Relaxed structures: amorphous Ta59Y22Al19 oxide

A learned potential made each cell by melting and quenching, and DFT then relaxed it at 0 K.

A cell of the glass, with its volume free (Al6O67Ta19Y7), relaxed in r2SCAN+rVV10:
99
Lattice="11.0261 0 0 0 11.0261 0 0 0 11.0261" pbc="T T T"
O 9.262 2.851 0.169
O 1.402 6.727 0.358
O 5.694 3.394 0.573
O 8.349 8.251 0.724
O 6.381 6.351 0.97
O 6.126 9.571 1.053
Y 10.555 7.589 1.227
Ta 5.307 7.886 1.19
Ta 5.53 1.7 1.262
Ta 8.143 10.055 1.329
O 8.796 5.657 1.364
O 7.337 0.986 1.471
O 0.225 4.314 1.487
Ta 2.043 2.359 1.64
O 1.06 0.754 1.701
Ta 9.474 3.778 1.73
O 2.574 4.383 1.83
O 3.669 1.604 1.936
O 9.91 9.905 2.083
O 3.72 7.593 2.203
O 9.832 2.136 2.692
Al 0.38 10.557 2.744
O 0.767 6.561 2.817
O 7.859 3.886 2.862
Ta 7.291 5.87 3.035
O 1.396 9.128 3.05
Al 1.186 4.742 3.074
O 6.471 7.737 3.074
O 5.689 1.778 3.299
O 7.596 10.255 3.271
Ta 2.286 7.517 3.413
O 1.334 2.904 3.502
O 9.154 7.042 3.498
Y 7.865 1.506 3.612
O 5.673 5.24 3.599
O 10.484 4.594 3.968
Al 10.875 2.175 4.127
Al 6.537 9.148 4.132
O 0.134 0.386 4.307
O 2.343 5.541 4.266
O 4.841 9.574 4.388
Al 5.07 1.347 4.842
O 7.779 5.664 4.95
Ta 9.773 6.038 4.973
O 9.45 2.309 5.219
O 2.967 7.787 5.187
O 6.697 0.795 5.439
O 4.763 2.831 5.783
Y 5.817 4.831 5.752
O 0.32 6.745 5.774
O 3.975 0.464 5.882
O 7.027 9.05 5.867
Ta 3.645 9.579 5.881
O 1.784 9.984 5.909
O 9.228 10.424 6.051
Ta 2.16 5.775 6.21
Ta 0.093 10.786 6.286
O 9.692 4.811 6.643
O 3.903 5.376 6.737
O 7.257 3.417 6.783
O 0.322 1.436 6.906
Ta 9.025 3.075 6.917
O 1.275 4.336 6.911
Ta 7.525 10.872 6.872
O 9.036 7.245 7.035
O 6.041 6.614 7.093
Ta 7.36 7.849 7.449
O 4.342 8.969 7.502
Ta 4.614 2.093 7.564
O 8.604 1.121 7.822
O 2.018 6.887 7.822
O 5.747 0.613 7.91
O 0.115 9.763 7.971
O 2.953 1.785 8.172
Y 10.882 6.223 8.201
O 7.221 9.656 8.3
O 5.163 3.523 8.623
Y 4.124 6.748 8.553
Y 1.086 2.788 8.706
O 9.811 3.081 8.677
O 7.055 7.455 9.336
O 0.836 4.797 9.548
Y 4.891 10.127 9.511
Ta 0.846 10.298 9.644
O 2.677 10.272 9.582
O 0.024 0.996 9.761
Ta 8.975 1.552 9.805
O 7.228 2.098 9.777
O 7.45 4.855 9.872
Al 6.295 3.566 9.953
O 9.757 6.692 10.062
O 3.635 5.403 10.154
O 4.612 8.075 10.476
Ta 7.998 6.452 10.636
O 8.732 10.893 10.691
O 4.985 0.747 10.826
O 1.979 2.861 10.851
O 0.272 9.163 10.912
Ta 2.046 5.061 11.024

A cell of the glass, with its volume free (Al6O67Ta19Y7), relaxed in r2SCAN+rVV10:
99
Lattice="11.0201 0 0 0 11.0201 0 0 0 11.0201" pbc="T T T"
O 0.647 0.9 0.644
O 0.62 4.567 0.612
Y 3.008 3.405 0.676
O 1.591 7.08 0.77
O 5.629 4.854 0.916
O 7.141 6.929 1.038
Ta 8.918 7.487 0.999
O 5.938 0.176 1.088
O 7.191 2.808 1.415
O 4.404 7.466 1.384
O 8.955 0.264 1.674
O 2.455 9.731 1.714
Al 1.883 0.319 1.837
Al 10.438 1.121 1.911
Ta 7.311 1.089 1.952
Al 1.291 5.647 1.965
O 2.932 1.66 2.105
O 9.898 2.721 2.308
O 2.415 4.356 2.526
Ta 6.587 5.453 2.493
Ta 3.171 8.188 2.484
O 8.414 5.225 2.728
O 9.594 7.826 2.672
O 0.55 0.398 3.099
O 10.962 5.529 3.119
O 2.107 6.846 3.234
O 6.007 3.975 3.507
Ta 9.824 4.046 3.597
O 6.067 6.741 3.685
O 7.094 1.169 3.796
O 4.311 8.77 3.915
O 7.458 9.033 4.031
Y 2.696 2.683 4.052
Al 9.039 8.252 4.252
O 0.403 3.347 4.469
O 9.964 9.648 4.683
O 4.739 2 4.805
O 8.434 3.305 4.811
O 1.773 9.202 4.808
Ta 5.854 8.35 4.907
Ta 6.428 2.873 5.011
Y 1.315 5.569 4.985
O 3.425 4.624 5.105
Ta 0.486 10.877 5.085
O 2.13 0.815 5.283
Y 8.104 10.84 5.291
O 10.11 1.024 5.564
O 9.987 5.215 5.623
O 8.549 7.435 5.774
O 5.857 9.976 5.836
O 2.948 6.913 6.175
O 6.867 1.471 6.349
O 5.905 4.205 6.265
O 5.524 7.063 6.283
Y 4.266 0.513 6.422
Ta 4.431 5.45 6.423
O 0.408 7.221 6.362
Ta 1.983 8.499 6.505
Y 10.262 3.07 6.55
O 1.18 4.222 6.792
Ta 9.765 6.572 6.949
O 0.546 9.955 6.882
O 3.374 2.36 7.236
O 3.289 9.63 7.394
O 8.128 10.387 7.498
O 0.691 1.983 7.914
O 8.775 2.296 7.892
O 3.568 4.965 8.003
Ta 2.245 3.436 8.118
Ta 7.457 1.084 8.174
O 5.425 0.935 8.328
O 9.635 5.27 8.348
O 9.755 8.289 8.301
Al 0.124 9.543 8.564
O 1.424 8.209 8.685
O 1.032 5.264 9.213
O 6.978 7.902 9.225
Ta 8.204 9.214 9.178
Al 2.926 9.473 9.178
O 6.099 4.927 9.348
O 10.068 10.856 9.264
O 1.502 10.577 9.375
Ta 0.408 1.209 9.639
O 3.612 7.861 9.683
O 7.064 10.67 9.747
O 7.126 2.021 9.882
O 2.068 2.528 9.876
O 10.337 2.727 10.124
Ta 2.115 6.621 10.058
O 3.982 10.531 10.142
Ta 10.322 4.638 10.226
Ta 5.359 0.698 10.285
Y 5.374 6.729 10.483
Ta 6.685 3.751 10.611
O 3.392 5.404 10.6
O 4.856 2.477 10.771
O 8.443 4.438 10.751
O 10.024 6.474 10.962
O 8.911 9.028 10.988

A cell of the glass, with its volume free (Al6O67Ta19Y7), relaxed in r2SCAN+rVV10:
99
Lattice="10.8536 0 0 0 10.8536 0 0 0 10.8536" pbc="T T T"
O 2.134 3.375 0.02
O 4.84 4.345 0.081
O 7.408 9.051 0.055
O 0.324 1.655 0.216
O 2.443 6.092 0.328
Y 3.689 7.911 0.253
O 9.759 7.678 0.443
O 4.971 1.675 0.637
O 7.182 3.768 0.556
O 10.417 4.071 0.561
Ta 6.306 5.548 0.635
Y 8.999 2.269 0.8
O 1.711 8.833 0.847
Ta 6.131 10.799 0.808
Ta 1.095 10.641 1.046
O 10.018 10.437 1.051
Y 0.613 6.757 1.429
Ta 8.842 8.91 1.46
O 2.329 1.229 1.564
Ta 1.047 3.208 1.643
O 5.101 6.87 1.655
O 7.537 10.445 2.153
O 5.234 0.267 2.548
Ta 3.997 1.979 2.478
O 0.723 4.83 2.614
O 6.703 5.371 2.607
O 10.66 1.993 2.691
O 2.767 3.513 2.685
O 7.74 7.816 2.701
O 8.336 3.014 2.824
O 10.071 8.467 3.033
O 1.127 10.219 2.959
O 5.404 3.01 3.149
Al 6.907 3.818 3.436
O 1.647 7.31 3.357
Ta 5.715 6.999 3.514
O 5.52 8.838 3.616
O 3.405 1.204 4.045
O 9.203 5.975 3.987
Ta 9.345 1.922 4.128
Ta 6.402 10.53 4.149
Y 2.215 5.324 4.206
O 7.527 1.204 4.317
O 4.271 6.212 4.321
Ta 1.34 8.948 4.286
Ta 8.804 7.873 4.427
O 3.145 9.38 4.583
O 7.798 9.441 4.916
O 6.995 6.971 5.045
O 7.352 4.172 5.145
O 9.869 0.496 5.243
O 9.98 3.276 5.209
O 10.472 8.701 5.47
Ta 9.24 5.011 5.601
O 5.231 10.846 5.599
Ta 3.234 0.163 5.665
O 1.336 10.47 5.716
O 0.231 5.52 5.884
O 2.807 4.749 6.188
O 1.869 7.465 6.161
O 2.523 1.914 6.273
O 9.062 6.991 6.359
O 5.009 3.065 6.553
O 5.056 8.045 6.707
Al 6.601 7.217 6.786
O 7.771 2.176 6.868
Ta 10.533 10.558 6.852
Ta 0.146 7.209 6.954
Ta 6.681 3.836 7.091
O 5.967 5.608 7.243
Ta 3.294 3.291 7.263
Y 3.613 6.592 7.286
O 8.529 4.686 7.417
O 3.243 10.392 7.534
O 0.523 0.945 7.909
O 0.517 9.046 7.905
O 8.929 10.685 7.905
O 7.195 8.122 8.181
Y 5.149 9.507 8.289
O 6.178 0.448 8.49
Ta 7.83 1.282 8.493
O 0.709 3.489 8.57
O 0.089 6.383 8.581
Al 2.079 9.59 8.64
O 3.409 4.795 8.656
O 3.148 2.125 8.866
O 6.418 3.13 8.871
O 3.162 8.217 8.948
Ta 1.349 1.984 9.404
O 9.047 2.49 9.428
Y 9.76 4.644 9.355
Al 7.203 7.621 9.821
O 1.728 10.733 9.954
O 5.567 6.919 10.122
Al 3.164 4.715 10.383
O 7.871 6.085 10.459
Al 5.933 2.842 10.561
O 7.248 1.186 10.668
O 4.891 9.773 10.715

A cell of the glass, with its volume free (Al6O67Ta19Y7), relaxed in r2SCAN+rVV10:
99
Lattice="10.9087 0 0 0 10.9087 0 0 0 10.9087" pbc="T T T"
O 1.248 5.615 0.023
Ta 1.452 1.345 0.054
O 4.045 5.472 0.121
O 5.57 10.008 0.367
O 6.393 4.737 0.647
Ta 2.45 4.347 0.655
O 6.335 1.902 1.029
O 4.066 3.004 1.016
O 8.86 3.587 1.009
O 1.023 8.331 0.986
Y 8.556 1.386 1.148
Ta 5.584 6.332 1.205
O 1.299 2.907 1.395
O 7.338 6.907 1.368
O 9.523 10.281 1.484
O 1.903 0.371 1.626
O 10.079 5.642 1.709
Al 10.628 7.316 1.791
Al 1.893 9.513 1.969
Al 5.084 9.696 2.032
O 3.518 9.031 2.156
O 2.611 5.082 2.412
Ta 4.724 2.129 2.624
Ta 9.593 4.075 2.716
O 9.852 2.13 2.859
O 9.389 8.027 2.92
O 5.294 0.305 2.962
O 5.369 6.087 3.059
O 6.232 8.928 3.147
O 0.78 7.037 3.315
O 0.679 9.846 3.273
O 7.964 0.236 3.403
Y 1.038 1.664 3.359
Ta 9.455 9.881 3.359
O 3.161 2.109 3.527
O 5.566 3.506 3.496
O 8.215 4.836 3.626
O 0.431 4.218 3.764
Y 7.466 7.048 3.865
Ta 1.691 5.576 4.058
Ta 6.504 10.417 4.572
Ta 4.998 4.944 4.726
O 2.883 7.45 4.745
O 8.037 8.972 4.833
O 3.182 4.759 5.09
Y 0.86 8.49 5.16
O 10.203 10.213 5.16
O 5.457 1.026 5.352
O 0.297 1.934 5.362
O 5.426 6.745 5.448
O 5.165 9.412 5.579
O 0.872 6.024 5.924
O 8.253 6.18 5.998
O 5.915 4.202 6.061
Ta 4.071 7.978 6.109
Al 9.005 9.559 6.306
O 7.63 10.813 6.258
O 9.889 4.201 6.632
O 10.041 8.054 6.555
O 2.291 9.063 6.743
O 3.729 2.616 6.949
Ta 0.016 2.598 6.988
Ta 9.816 6.164 6.98
Ta 5.015 1.321 7.147
O 3.348 6.557 7.269
Al 1.887 5.505 7.442
O 6.764 2.13 7.455
O 1.483 3.721 7.5
Y 7.443 4.278 7.57
O 3.68 0.037 7.688
O 0.978 0.932 7.779
O 9.345 2.035 7.927
O 9.219 10.154 7.988
Ta 7.977 0.72 8.167
O 4.955 8.179 8.158
Ta 1.962 10.356 8.214
O 0.611 6.367 8.398
O 6.072 10.826 8.45
Al 3.078 3.207 8.489
O 8.901 5.773 8.605
O 3.057 4.934 8.837
O 5.838 5.407 8.75
Ta 4.33 6.427 9.086
O 0.63 9.129 9.14
O 4.666 2.531 9.242
Ta 5.919 9.242 9.606
O 7.433 3.353 9.669
O 7.609 8.646 9.65
O 2.8 7.635 9.771
O 2.444 0.024 9.988
O 8.098 0.486 10.036
O 2.133 2.896 9.991
Ta 0.997 7.38 10.011
Y 9.557 9.631 10.199
O 10.625 0.975 10.631
Ta 5.862 3.123 10.596
O 5.294 7.522 10.573
Y 8.583 5.545 10.85
O 9.988 7.423 10.831

A cell of the glass, with its volume free (Al6O67Ta19Y7), relaxed in r2SCAN+rVV10:
99
Lattice="10.977 0 0 0 10.977 0 0 0 10.977" pbc="T T T"
O 10.73 10.778 0.207
Al 8.096 2.342 0.285
Y 9.384 5.305 0.492
Ta 10.703 8.828 0.626
O 5.355 6.316 0.671
O 3.738 0.439 0.865
Ta 10.661 1.494 0.938
Ta 5.319 4.4 0.94
O 3.948 8.397 1.025
O 6.817 8.585 1.005
O 7.522 3.821 1.096
O 3.522 4.448 1.248
O 5.166 2.438 1.391
O 10.057 7.202 1.362
O 8.865 1.379 1.548
O 6.431 0.195 1.572
Y 2.73 2.549 1.691
O 1.077 9.237 1.895
O 0.346 3.028 2.215
O 9.461 9.585 2.449
Y 3.27 9.93 2.402
Ta 7.528 9.641 2.495
O 0.592 0.753 2.626
Al 5.791 1.415 2.715
O 5.999 5.003 2.717
Y 5.386 7.289 2.668
O 9.062 5.19 2.819
Ta 7.658 4.044 3.33
O 7.473 7.896 3.331
O 5.549 9.443 3.297
Al 0.175 10.066 3.363
O 3.475 7.943 3.682
O 4.586 0.681 3.79
O 6.668 2.404 3.844
O 3.254 2.777 3.769
Y 9.408 7.16 3.938
O 9.111 2.602 3.959
O 7.531 10.846 4.039
Ta 0.058 2.21 4.062
O 1.918 10.087 4.153
O 0.174 8.4 4.283
O 10.252 0.229 4.574
O 0.763 3.879 4.765
Ta 2.03 8.249 4.833
O 7.212 4.748 4.99
O 1.588 1.426 5.184
Ta 5.629 10.271 5.156
Ta 3.48 1.69 5.261
O 1.911 6.374 5.259
Ta 8.476 1.096 5.437
O 10.066 5.9 5.678
O 8.628 8.336 5.852
O 5.773 8.57 5.935
O 4.04 10.893 5.97
O 10.257 2.11 6.059
O 4.833 2.856 6.118
Al 6.495 3.544 6.067
Ta 0.688 5.212 6.067
O 6.743 0.376 6.202
O 7.891 2.596 6.537
O 2.247 8.858 6.582
Y 0.477 0.252 6.681
Al 7.156 7.873 6.71
O 9.171 0.063 6.947
Al 9.161 9.305 7.221
O 2.913 2.066 7.348
O 7.242 6.274 7.339
O 3.268 4.869 7.608
O 6.024 4.124 7.675
O 10.83 9.196 7.668
O 0.424 4.273 7.756
O 1.283 6.665 7.955
Y 9.633 2.919 8.123
Ta 4.217 3.404 8.11
O 7.736 8.821 8.171
O 0.443 1.663 8.438
Ta 1.57 8.551 8.396
O 1.952 10.589 8.648
Ta 6.86 5.457 8.949
O 3.357 8.512 9.09
Ta 2.134 1.394 9.191
O 8.366 4.404 9.224
Ta 1.637 5.11 9.186
O 5.776 7.25 9.321
O 4.267 1.583 9.432
O 2.613 3.45 9.49
O 5.376 4.359 9.924
O 5.851 9.947 10.04
Ta 7.325 8.508 10.11
O 2.896 6.137 10.221
O 0.77 8.269 10.152
O 6.895 1.643 10.255
O 7.933 6.625 10.28
O 0.296 5.074 10.403
Ta 4.174 7.465 10.421
O 9.707 2.63 10.525
O 8.993 9.134 10.534
Ta 5.377 0.625 10.764
O 1.481 1.738 10.962

A cell of the glass, with its volume free (Al6O67Ta19Y7), relaxed in r2SCAN+rVV10:
99
Lattice="10.8562 0 0 0 10.8562 0 0 0 10.8562" pbc="T T T"
O 10.356 2.893 0.131
O 5.035 10.801 0.081
Y 3.306 1.303 0.214
O 4.577 3.059 0.177
O 4.951 7.327 0.312
O -0.001 5.538 0.483
Ta 5.933 4.047 0.808
Y 10.709 9.693 0.778
Ta 9.075 6.633 0.903
O 1.801 10.653 0.936
O 8.059 10.194 0.986
O 7.178 7.096 1.14
O 2.437 6.291 1.51
Ta 0.081 3.852 1.641
O 6.904 2.798 1.82
O 1.777 3.151 1.798
O 8.916 5.028 1.879
O 5.13 5.255 2.012
Ta 5.386 7.333 2.149
O 9.532 7.938 2.1
O 4.17 8.891 2.25
O 3.57 0.841 2.43
O 1.256 8.593 2.373
Ta 2.679 10.004 2.564
O 6.285 0.322 2.767
O 9.9 10.407 2.791
O 10.104 2.805 2.975
Ta 7.845 10.202 2.951
O 0.409 5.301 3.128
O 6.701 8.614 3.191
Ta 2.173 6.042 3.439
O 1.249 0.497 3.601
Al 10.224 1.138 3.631
O 6.693 6.327 3.561
Ta 6.555 2.046 3.715
Y 2.711 2.369 3.737
O 4.826 2.821 3.744
O 4.07 6.843 3.752
O 8.382 1.045 3.896
Y 10.641 8.362 4.028
Y 9.082 4.764 4.144
O 2.877 4.536 4.233
O 7.261 3.663 4.355
Y 5.246 4.889 4.429
O 2.681 9.738 4.58
O 9.169 6.885 4.784
O 1.581 7.16 4.813
O 8.262 9.379 4.845
Ta 7.309 7.518 4.924
O 0.065 1.604 5.201
O 6.193 1.381 5.534
Ta 1.432 0.104 5.611
Y 3.566 8.007 5.745
O 10.549 9.929 5.652
O 2.766 1.384 5.944
O 6.926 5.798 5.927
O 5.805 8.22 5.901
O 9.913 3.938 6.011
O 4.563 5.482 6.475
Al 10.228 2.264 6.669
Ta 8.857 10.047 6.695
O 8.89 1.062 6.906
O 1.912 9.511 6.927
O 8.068 8.063 7.071
O 6.954 10.326 7.232
O 2.389 3.667 7.348
Ta 6.309 1.486 7.414
O 0.78 1.337 7.541
O 6.821 3.328 7.462
Al 9.78 4.718 7.564
O 2.829 7.14 7.645
Ta 6.352 5.195 7.684
Al 6.246 8.656 7.687
Al 2.681 1.883 7.8
O 4.559 1.713 7.883
Ta 3.211 5.223 7.925
O 10.717 6.206 7.927
O 4.54 9.189 7.882
O 8.326 5.573 8.012
O 9.851 9.268 8.162
O 10.003 3.145 8.331
O 6.037 6.96 8.454
Ta 9.385 7.405 8.456
Ta 2.829 9.239 8.544
O 4.739 4.639 8.765
O 2.791 0.182 8.945
O 7.079 1.134 9.277
Ta 0.151 1.925 9.471
O 6.724 9.019 9.516
O 1.957 2.382 9.623
O 2.213 5.48 9.636
O 10.407 0.303 10.044
O 8.297 7.098 9.957
O 2.18 8.368 10.134
Al 6.449 6.992 10.241
O 6.703 5.092 10.277
O 10.551 7.701 10.416
Ta 6.752 10.606 10.465
Ta 1.517 6.691 10.794
